Relaxed crystal structures

Nb9Mo7 (Pm-3m), relaxed in r2SCAN:
{"group": "Pm-3m", "cell": {"a": 6.458}, "sites": [["Nb", "1a", 0, 0, 0], ["Nb", "8g", 0.2518, 0.2518, 0.2518], ["Mo", "1b", 0.5, 0.5, 0.5], ["Mo", "3c", 0, 0.5, 0.5], ["Mo", "3d", 0.5, 0, 0]]}

TiNb4Mo3 (Pmmm), relaxed in r2SCAN:
{"group": "Pmmm", "cell": {"a": 3.226, "b": 4.582, "c": 9.116}, "sites": [["Ti", "1a", 0, 0, 0], ["Nb", "1f", 0.5, 0.5, 0], ["Nb", "1h", 0.5, 0.5, 0.5], ["Nb", "2s", 0.5, 0, 0.2575], ["Mo", "1c", 0, 0, 0.5], ["Mo", "2r", 0, 0.5, 0.2456]]}

TiNb4Mo3 (P4/mmm), relaxed in r2SCAN:
{"group": "P4/mmm", "cell": {"a": 3.225, "c": 12.902}, "sites": [["Ti", "1a", 0, 0, 0], ["Mo", "2h", 0.5, 0.5, 0.1238], ["Nb", "2g", 0, 0, 0.2411], ["Nb", "2h", 0.5, 0.5, 0.3777], ["Mo", "1b", 0, 0, 0.5]]}

Nb3Mo2Ru (Cmmm), relaxed in r2SCAN:
{"group": "Cmmm", "cell": {"a": 4.519, "b": 13.606, "c": 6.395}, "sites": [["Nb", "4k", 0, 0, 0.2503], ["Nb", "8n", 0, 0.3332, 0.2489], ["Mo", "2b", 0.5, 0, 0], ["Mo", "2c", 0.5, 0, 0.5], ["Mo", "4i", 0, 0.1675, 0], ["Ru", "4j", 0, 0.1676, 0.5]]}

Nb6Mo5Ru (Immm), relaxed in r2SCAN:
{"group": "Immm", "cell": {"a": 4.539, "b": 6.416, "c": 13.624}, "sites": [["Nb", "4g", 0, 0.2498, 0], ["Nb", "8l", 0, 0.25, 0.3337], ["Mo", "2b", 0, 0.5, 0.5], ["Mo", "4i", 0, 0, 0.1666], ["Mo", "4j", 0.5, 0, 0.3346], ["Ru", "2c", 0.5, 0.5, 0]]}

Nb3Mo2Ru (P-3m1), relaxed in r2SCAN:
{"group": "P-3m1", "cell": {"a": 4.523, "c": 5.54}, "sites": [["Ru", "1a", 0, 0, 0], ["Mo", "2d", "1/3", "2/3", 0.6674], ["Nb", "1b", 0, 0, 0.5], ["Nb", "2d", "1/3", "2/3", 0.1672]]}
